Relaxed structures from a DFT study of one Mg atom on free-standing pristine monolayer GaSe

They can include metastable forms and reference structures, such as a clean host or a free molecule. Learned potentials proposed many of the starting structures, and made any amorphous part.

A slab (32 Ga, 1 Mg and 32 Se atoms), relaxed in r2SCAN+rVV10:
65
Lattice="15.0029 0 0 -7.5014 12.9929 0 0 0 19" pbc="T T F"
Se 1.869 1.079 5.705
Se 5.625 1.075 5.683
Se 9.369 1.075 5.682
Se 13.126 1.079 5.706
Se -0.004 4.325 5.7
Se 3.744 4.333 5.683
Se 7.497 4.328 5.685
Se 11.251 4.334 5.681
Se -1.877 7.578 5.696
Se 1.871 7.577 5.696
Se 5.616 7.576 5.682
Se 9.379 7.576 5.681
Se -3.757 10.826 5.701
Se -0.003 10.823 5.696
Se 3.75 10.827 5.701
Se 7.498 10.828 5.707
Ga 3.755 2.167 6.843
Ga 7.498 2.161 6.842
Ga 11.239 2.168 6.841
Ga 5.621 5.412 6.842
Ga 9.374 5.412 6.841
Ga 7.498 8.649 6.841
Ga -0.004 2.162 6.865
Ga -1.881 5.411 6.85
Ga 1.873 5.411 6.851
Ga -3.756 8.658 6.851
Ga -0.003 8.659 6.856
Ga 3.748 8.658 6.851
Ga -5.63 11.908 6.865
Ga -1.878 11.909 6.852
Ga 1.871 11.909 6.852
Ga 5.623 11.908 6.866
Ga -0.003 2.163 9.299
Ga 3.755 2.167 9.274
Ga 7.498 2.163 9.273
Ga 11.24 2.168 9.271
Ga -1.882 5.41 9.282
Ga 1.873 5.41 9.283
Ga 5.622 5.411 9.274
Ga 9.373 5.411 9.273
Ga 7.498 8.648 9.272
Ga -3.757 8.657 9.283
Ga -0.003 8.659 9.286
Ga 3.75 8.657 9.283
Ga -5.63 11.908 9.3
Ga -1.878 11.909 9.284
Ga 1.871 11.91 9.284
Ga 5.623 11.908 9.3
Se 5.626 1.083 10.436
Se 9.371 1.084 10.437
Se -0.004 4.332 10.447
Se 3.751 4.329 10.436
Se 7.497 4.328 10.43
Se 11.243 4.329 10.436
Se -1.881 7.575 10.442
Se 1.874 7.575 10.442
Se 5.625 7.572 10.437
Se 9.371 7.571 10.436
Se -3.752 10.823 10.447
Se -0.003 10.826 10.443
Se 3.744 10.823 10.448
Se 1.881 1.085 10.458
Se 13.114 1.086 10.457
Se 7.498 10.812 10.457
Mg 7.486 12.976 13.319

A slab (32 Ga, 1 Mg and 32 Se atoms), relaxed in r2SCAN+rVV10:
65
Lattice="15.0029 0 0 -7.5014 12.9929 0 0 0 19" pbc="T T F"
Se 5.626 1.082 5.549
Se 9.374 1.082 5.549
Se 3.751 4.332 5.547
Se 11.249 4.332 5.547
Se -1.876 7.581 5.549
Se 1.873 7.581 5.549
Se -3.75 10.827 5.549
Se -0.002 10.828 5.55
Se 3.747 10.827 5.549
Se 7.5 10.826 5.547
Se 1.873 1.084 5.556
Se 13.127 1.084 5.556
Se -0.001 4.33 5.556
Se 7.5 4.332 5.551
Se 5.625 7.579 5.551
Se 9.375 7.579 5.551
Ga -0.002 2.166 6.715
Ga 3.752 2.168 6.707
Ga 7.5 2.166 6.708
Ga 11.247 2.168 6.707
Ga -1.88 5.415 6.707
Ga 1.877 5.416 6.707
Ga 5.624 5.414 6.709
Ga 9.375 5.414 6.709
Ga -3.752 8.662 6.708
Ga -0.002 8.663 6.708
Ga 3.749 8.662 6.708
Ga 7.5 8.662 6.709
Ga -5.628 11.907 6.707
Ga -1.876 11.91 6.708
Ga 1.873 11.91 6.708
Ga 5.624 11.907 6.707
Ga -0.002 2.166 9.148
Ga 3.753 2.167 9.138
Ga 7.5 2.166 9.139
Ga 11.247 2.167 9.138
Ga -1.879 5.416 9.138
Ga 1.876 5.416 9.138
Ga 5.624 5.414 9.141
Ga 9.375 5.414 9.141
Ga -3.753 8.662 9.139
Ga -0.002 8.662 9.139
Ga 3.749 8.662 9.139
Ga 7.5 8.662 9.141
Ga -5.627 11.907 9.138
Ga -1.877 11.91 9.139
Ga 1.874 11.91 9.139
Ga 5.624 11.907 9.138
Se 1.876 1.081 10.303
Se 5.625 1.083 10.298
Se 9.375 1.083 10.298
Se 13.123 1.081 10.303
Se -0.001 4.334 10.304
Se 3.749 4.331 10.3
Se 7.5 4.331 10.298
Se 11.251 4.331 10.3
Se -1.877 7.58 10.298
Se 1.874 7.58 10.298
Se 5.624 7.58 10.298
Se 9.375 7.58 10.298
Se -3.752 10.827 10.298
Se -0.002 10.828 10.298
Se 3.749 10.827 10.298
Se 7.5 10.828 10.299
Mg -0.001 2.173 13.453

A slab (32 Ga, 1 Mg and 32 Se atoms), relaxed in r2SCAN+rVV10:
65
Lattice="15.0029 0 0 -7.5014 12.9929 0 0 0 19" pbc="T T F"
Se 1.847 1.099 5.707
Se 5.593 1.098 5.707
Se 9.35 1.095 5.683
Se 13.094 1.095 5.684
Se 3.72 4.345 5.7
Se 11.222 4.348 5.686
Se -0.028 4.354 5.684
Se 7.469 4.354 5.684
Se -1.9 7.596 5.684
Se 1.846 7.597 5.697
Se 5.595 7.597 5.696
Se 9.341 7.596 5.684
Se -3.781 10.847 5.707
Se -0.033 10.846 5.701
Se 3.72 10.843 5.697
Se 7.474 10.846 5.701
Ga -0.039 2.188 6.843
Ga 7.479 2.188 6.843
Ga 11.222 2.181 6.843
Ga -1.905 5.431 6.843
Ga 9.346 5.431 6.843
Ga -3.781 8.67 6.844
Ga 3.72 2.182 6.866
Ga 1.844 5.43 6.852
Ga 5.597 5.43 6.852
Ga -0.032 8.678 6.852
Ga 3.72 8.679 6.855
Ga 7.472 8.678 6.852
Ga -5.656 11.927 6.866
Ga -1.906 11.927 6.866
Ga 1.845 11.929 6.852
Ga 5.596 11.928 6.852
Ga -0.039 2.187 9.274
Ga 3.72 2.183 9.3
Ga 7.48 2.187 9.273
Ga 11.222 2.183 9.274
Ga -1.906 5.431 9.274
Ga 1.843 5.429 9.284
Ga 5.598 5.429 9.284
Ga 9.347 5.43 9.275
Ga -3.781 8.669 9.274
Ga -0.033 8.677 9.284
Ga 3.72 8.679 9.286
Ga 7.473 8.677 9.284
Ga -5.657 11.927 9.3
Ga -1.906 11.927 9.3
Ga 1.845 11.93 9.284
Ga 5.595 11.929 9.284
Se 9.349 1.103 10.437
Se 13.094 1.103 10.437
Se -0.035 4.348 10.437
Se 7.475 4.348 10.437
Se 11.222 4.348 10.432
Se 3.72 4.351 10.448
Se -1.908 7.592 10.437
Se 1.844 7.595 10.442
Se 5.597 7.595 10.443
Se 9.348 7.592 10.437
Se -0.027 10.843 10.449
Se 3.72 10.846 10.442
Se 7.468 10.843 10.449
Se 1.836 1.105 10.457
Se 5.604 1.105 10.457
Se -3.781 10.834 10.458
Mg 3.722 0.021 13.316

A slab (32 Ga, 1 Mg and 32 Se atoms), relaxed in r2SCAN+rVV10:
65
Lattice="15.0029 0 0 -7.5014 12.9929 0 0 0 19" pbc="T T F"
Se 13.156 1.27 6.922
Se 5.654 1.122 7.03
Se 0.03 4.386 7.043
Se 3.771 4.355 7.021
Se 7.536 4.354 7.019
Se 11.276 4.386 7.044
Se -1.849 7.63 7.033
Se 1.859 7.6 6.972
Se 9.442 7.604 6.974
Se -3.721 10.868 7.029
Se 0.027 10.867 7.027
Se 1.879 1.126 7.07
Se 9.429 1.126 7.066
Se 5.655 7.584 7.058
Se 3.796 10.871 7.086
Se 7.517 10.875 7.069
Ga 0.006 2.237 8.218
Ga 3.776 2.198 8.196
Ga 7.533 2.198 8.195
Ga 11.302 2.235 8.217
Ga 5.655 5.406 8.187
Ga -1.848 5.471 8.194
Ga 1.909 5.465 8.176
Ga 9.396 5.468 8.176
Ga 3.721 8.64 8.173
Ga -3.729 8.703 8.187
Ga 0.03 8.703 8.186
Ga 7.583 8.655 8.175
Ga -5.597 11.937 8.202
Ga -1.847 11.949 8.186
Ga 1.9 11.94 8.201
Ga 5.668 12.226 8.243
Ga 5.627 10.098 9.542
Ga 3.771 2.191 10.626
Ga 7.537 2.191 10.625
Ga 5.655 5.393 10.615
Ga -1.849 5.473 10.623
Ga 1.907 5.462 10.607
Ga 9.397 5.465 10.605
Ga -3.723 8.702 10.626
Ga 0.023 8.702 10.626
Ga -5.584 11.925 10.63
Ga -1.846 11.947 10.615
Ga 1.885 11.929 10.626
Ga -0.006 2.245 10.668
Ga 11.312 2.244 10.667
Ga 3.671 8.571 10.654
Ga 7.628 8.591 10.651
Mg 5.669 12.242 11.115
Se 1.885 1.113 11.772
Se 5.654 1.117 11.782
Se 9.422 1.112 11.774
Se 0.053 4.422 11.769
Se 3.765 4.356 11.779
Se 7.542 4.355 11.78
Se 11.252 4.422 11.767
Se -1.85 7.631 11.781
Se 5.653 7.563 11.755
Se 9.472 7.568 11.848
Se 3.683 10.764 11.79
Se 7.636 10.763 11.816
Se -3.699 10.866 11.783
Se 0.007 10.866 11.785
Se 1.827 7.565 11.853
Se 13.154 1.494 12.078

A slab (32 Ga, 1 Mg and 32 Se atoms), relaxed in r2SCAN+rVV10:
65
Lattice="15.0029 0 0 -7.5014 12.9929 0 0 0 19" pbc="T T F"
Se 1.698 0.982 6.922
Se 9.362 1.028 6.972
Se 13.063 1.05 7.042
Se 11.22 4.305 7.019
Se -1.925 7.552 7.029
Se 1.824 7.553 7.027
Se 5.571 7.594 6.972
Se 9.338 7.567 7.018
Se -0.05 10.799 7.026
Se 3.691 10.794 7.033
Se 7.439 10.789 7.043
Se 5.564 1.067 7.077
Se -0.04 4.281 7.068
Se 3.703 4.288 7.072
Se 7.483 4.322 7.055
Se -3.816 10.82 7.067
Ga 3.46 2.004 8.24
Ga -0.066 2.103 8.216
Ga 7.527 2.12 8.171
Ga 11.187 2.138 8.175
Ga -1.917 5.387 8.194
Ga 1.836 5.394 8.2
Ga 9.369 5.411 8.185
Ga 5.595 5.458 8.172
Ga -3.795 8.641 8.194
Ga -0.049 8.635 8.185
Ga 3.703 8.63 8.185
Ga 7.444 8.62 8.175
Ga -5.713 11.886 8.217
Ga -1.914 11.887 8.2
Ga 1.823 11.885 8.185
Ga 5.561 11.874 8.193
Ga 5.305 3.057 9.542
Ga 7.61 2.111 10.65
Ga 11.192 2.138 10.605
Ga -1.909 5.387 10.624
Ga 1.839 5.412 10.626
Ga 9.38 5.417 10.613
Ga 5.629 5.534 10.649
Ga -3.792 8.648 10.624
Ga -0.048 8.636 10.614
Ga 3.7 8.636 10.624
Ga 7.446 8.624 10.605
Ga -1.897 11.879 10.626
Ga 1.827 11.879 10.624
Ga 5.56 11.873 10.622
Ga -0.068 2.089 10.667
Ga -5.726 11.892 10.667
Mg 3.444 1.993 11.112
Se 5.715 1.022 11.796
Se 9.408 1.019 11.849
Se 13.02 1.052 11.768
Se -0.031 4.293 11.77
Se 7.501 4.332 11.752
Se 11.222 4.299 11.778
Se 3.741 4.442 11.802
Se -1.92 7.554 11.781
Se 1.816 7.571 11.783
Se 5.586 7.638 11.848
Se 9.334 7.571 11.779
Se -3.8 10.82 11.771
Se -0.038 10.782 11.784
Se 3.69 10.793 11.78
Se 7.42 10.751 11.767
Se 1.503 0.869 12.078

A slab (32 Ga, 1 Mg and 32 Se atoms), relaxed in r2SCAN+rVV10:
65
Lattice="15.0029 0 0 -7.5014 12.9929 0 0 0 19" pbc="T T F"
Se 7.692 10.708 6.647
Se 13.119 1.302 6.657
Se -3.635 10.823 6.948
Se 1.874 1.081 7.022
Se 5.663 1.092 6.981
Se 7.516 4.337 7.003
Se 0.055 4.433 6.951
Se 3.779 4.355 6.979
Se 11.264 4.37 6.993
Se -1.812 7.615 6.992
Se 9.42 7.567 6.988
Se 9.395 1.045 7.107
Se 5.602 7.611 7.101
Se 1.965 7.675 7.113
Se 0.128 10.855 7.113
Se 3.903 10.914 7.094
Ga 5.982 12.109 7.885
Ga -0.074 2.22 8.019
Ga -5.617 11.816 8.018
Ga 3.781 2.182 8.117
Ga 11.333 2.175 8.09
Ga -1.845 5.448 8.127
Ga -3.706 8.671 8.124
Ga 7.551 8.725 8.081
Ga 7.51 2.183 8.185
Ga 5.647 5.411 8.183
Ga 9.392 5.422 8.16
Ga 1.927 5.454 8.154
Ga 0.033 8.68 8.222
Ga -1.815 11.931 8.156
Ga 3.818 8.792 8.322
Ga 2.022 11.9 8.324
Mg 7.035 12.73 10.126
Ga 3.776 2.178 10.538
Ga 11.303 2.154 10.536
Ga -0.079 2.377 10.506
Ga 7.509 8.716 10.527
Ga -5.494 11.73 10.506
Ga 7.499 2.174 10.615
Ga -1.892 5.44 10.562
Ga 1.901 5.414 10.577
Ga 5.633 5.406 10.613
Ga 9.369 5.413 10.581
Ga -3.738 8.636 10.56
Ga 4.81 11.518 10.645
Ga -1.868 11.929 10.579
Ga -0.024 8.647 10.651
Ga 3.677 8.679 10.789
Ga 1.842 11.833 10.792
Se 1.816 1.047 11.535
Se 9.409 1.107 11.746
Se 11.254 4.326 11.704
Se 5.665 7.593 11.743
Se 9.367 7.591 11.698
Se 5.606 1.088 11.76
Se 13.152 1.176 11.781
Se 3.747 4.309 11.758
Se 7.51 4.336 11.779
Se 0.009 4.398 11.753
Se 1.82 7.501 11.82
Se -1.907 7.562 11.777
Se -3.698 10.8 11.755
Se -0.103 10.813 11.825
Se 7.566 10.807 11.767
Se 3.329 10.58 12.353

A slab (32 Ga, 1 Mg and 32 Se atoms), relaxed in r2SCAN+rVV10:
65
Lattice="15.0029 0 0 -7.5014 12.9929 0 0 0 19" pbc="T T F"
Se 1.83 1.259 6.922
Se 9.332 1.116 7.025
Se 7.449 4.348 7.014
Se 11.215 4.349 7.016
Se -0.047 4.38 7.039
Se 3.708 4.38 7.04
Se -1.881 7.597 6.969
Se 1.831 7.624 7.029
Se 5.542 7.597 6.967
Se 9.332 7.577 7.048
Se -0.043 10.861 7.021
Se 3.704 10.862 7.023
Se 5.557 1.121 7.061
Se 13.108 1.121 7.063
Se -3.81 10.866 7.072
Se 7.469 10.867 7.065
Ga -0.023 2.229 8.214
Ga 3.684 2.228 8.213
Ga 7.453 2.191 8.189
Ga 11.211 2.191 8.19
Ga 9.331 5.401 8.18
Ga -1.927 5.462 8.171
Ga 1.83 5.465 8.19
Ga 5.589 5.462 8.17
Ga -3.745 8.641 8.167
Ga 7.406 8.645 8.166
Ga -0.049 8.696 8.181
Ga 3.712 8.696 8.18
Ga -1.916 11.933 8.193
Ga 1.83 11.943 8.181
Ga 5.58 11.932 8.194
Ga -5.676 12.208 8.236
Ga -5.665 10.093 9.555
Ga 7.449 2.184 10.62
Ga 11.216 2.184 10.62
Ga 9.332 5.386 10.608
Ga -1.925 5.458 10.601
Ga 1.83 5.467 10.618
Ga 5.587 5.458 10.6
Ga -3.69 8.569 10.645
Ga 7.352 8.573 10.643
Ga -0.042 8.696 10.62
Ga 3.704 8.695 10.619
Ga -1.902 11.923 10.619
Ga 1.83 11.942 10.61
Ga 5.566 11.921 10.62
Ga -0.012 2.24 10.664
Ga 3.674 2.239 10.664
Mg -5.677 12.247 11.104
Se 9.332 7.556 11.748
Se 5.564 1.105 11.769
Se 9.332 1.111 11.777
Se 13.101 1.105 11.768
Se 7.444 4.349 11.773
Se 11.221 4.35 11.773
Se -0.072 4.418 11.765
Se 3.733 4.418 11.763
Se -1.847 7.561 11.847
Se 1.831 7.626 11.775
Se 5.51 7.561 11.846
Se -3.701 10.76 11.784
Se 7.358 10.757 11.794
Se -0.024 10.86 11.779
Se 3.684 10.86 11.777
Se 1.832 1.492 12.078

A slab (32 Ga, 1 Mg and 32 Se atoms), relaxed in r2SCAN+rVV10:
65
Lattice="15.0029 0 0 -7.5014 12.9929 0 0 0 19" pbc="T T F"
Se 12.769 0.846 6.921
Se 1.981 0.997 7.196
Se 5.671 0.997 7.153
Se 9.283 1.03 7.235
Se 3.764 4.309 7.248
Se 7.486 4.277 7.223
Se 11.235 4.271 7.229
Se 0.005 4.418 7.206
Se -1.92 7.549 7.218
Se 5.597 7.548 7.223
Se 9.346 7.532 7.221
Se 1.849 7.618 7.151
Se 3.683 10.729 7.234
Se -3.774 10.758 7.219
Se -0.046 10.771 7.222
Se 7.466 10.798 7.23
Mg -0.289 1.963 7.886
Ga 11.2 2.067 8.335
Ga 5.54 11.869 8.334
Ga 3.87 2.086 8.35
Ga 7.455 2.115 8.397
Ga -1.9 5.39 8.376
Ga 5.644 5.394 8.388
Ga 9.358 5.364 8.377
Ga 1.896 5.516 8.351
Ga -3.784 8.612 8.388
Ga -0.037 8.614 8.377
Ga 3.71 8.603 8.396
Ga 7.475 8.626 8.377
Ga -5.634 11.859 8.374
Ga -1.91 11.858 8.377
Ga 1.823 11.85 8.38
Ga 1.565 3.046 9.453
Ga -0.269 1.974 10.758
Ga 3.787 2.095 10.828
Ga 7.45 2.115 10.827
Ga 11.202 2.081 10.785
Ga -1.903 5.372 10.802
Ga 1.861 5.438 10.829
Ga 5.632 5.387 10.816
Ga 9.35 5.365 10.808
Ga -3.785 8.612 10.817
Ga -0.034 8.608 10.817
Ga 3.708 8.599 10.827
Ga 7.471 8.619 10.807
Ga -5.65 11.865 10.801
Ga -1.914 11.864 10.816
Ga 1.824 11.851 10.809
Ga 5.553 11.864 10.785
Se 1.828 1.042 11.928
Se -0.033 4.264 11.922
Se 3.746 4.298 11.946
Se 11.226 4.258 11.935
Se 7.451 10.797 11.934
Se 5.624 1.007 12.029
Se 9.327 1.027 11.959
Se 7.484 4.283 11.983
Se -1.911 7.53 11.976
Se 5.601 7.544 11.983
Se 9.342 7.529 11.973
Se 1.834 7.572 12.029
Se -3.786 10.776 11.974
Se -0.046 10.772 11.97
Se 3.703 10.767 11.959
Se 12.967 0.96 12.078

A slab (32 Ga and 32 Se atoms), relaxed in r2SCAN+rVV10:
64
Lattice="15.0029 0 0 -7.5014 12.9929 0 0 0 19" pbc="T T F"
Se 1.902 1.095 7.125
Se 5.653 1.095 7.123
Se 9.404 1.095 7.125
Se 13.155 1.094 7.126
Se 0.027 4.343 7.125
Se 3.778 4.343 7.124
Se 7.528 4.343 7.125
Se 11.279 4.343 7.125
Se -1.848 7.592 7.125
Se 1.903 7.592 7.126
Se 5.653 7.592 7.127
Se 9.403 7.592 7.126
Se -3.724 10.839 7.125
Se 0.028 10.839 7.125
Se 3.779 10.84 7.129
Se 7.528 10.84 7.13
Ga 0.026 2.177 8.284
Ga 3.778 2.177 8.281
Ga 7.528 2.177 8.282
Ga 11.28 2.177 8.284
Ga -1.848 5.426 8.282
Ga 1.903 5.425 8.283
Ga 5.653 5.426 8.283
Ga 9.404 5.425 8.283
Ga -3.724 8.674 8.283
Ga 0.027 8.674 8.283
Ga 3.778 8.674 8.286
Ga 7.529 8.674 8.287
Ga -5.598 11.923 8.285
Ga -1.848 11.922 8.282
Ga 1.902 11.923 8.285
Ga 5.653 11.923 8.288
Ga 0.027 2.178 10.715
Ga 3.778 2.178 10.713
Ga 7.528 2.178 10.713
Ga 11.279 2.178 10.715
Ga -1.848 5.426 10.714
Ga 1.903 5.426 10.714
Ga 5.653 5.427 10.715
Ga 9.404 5.426 10.715
Ga -3.724 8.674 10.715
Ga 0.027 8.674 10.715
Ga 3.778 8.675 10.718
Ga 7.529 8.675 10.718
Ga -5.599 11.923 10.716
Ga -1.848 11.922 10.714
Ga 1.902 11.923 10.716
Ga 5.653 11.924 10.72
Se 1.903 1.096 11.873
Se 5.653 1.095 11.871
Se 9.403 1.096 11.873
Se 13.155 1.098 11.877
Se 0.027 4.344 11.872
Se 3.778 4.343 11.872
Se 7.528 4.343 11.872
Se 11.279 4.344 11.872
Se -1.848 7.591 11.872
Se 1.902 7.591 11.874
Se 5.653 7.591 11.875
Se 9.404 7.591 11.874
Se -3.723 10.84 11.873
Se 0.026 10.84 11.873
Se 3.777 10.84 11.876
Se 7.529 10.84 11.876
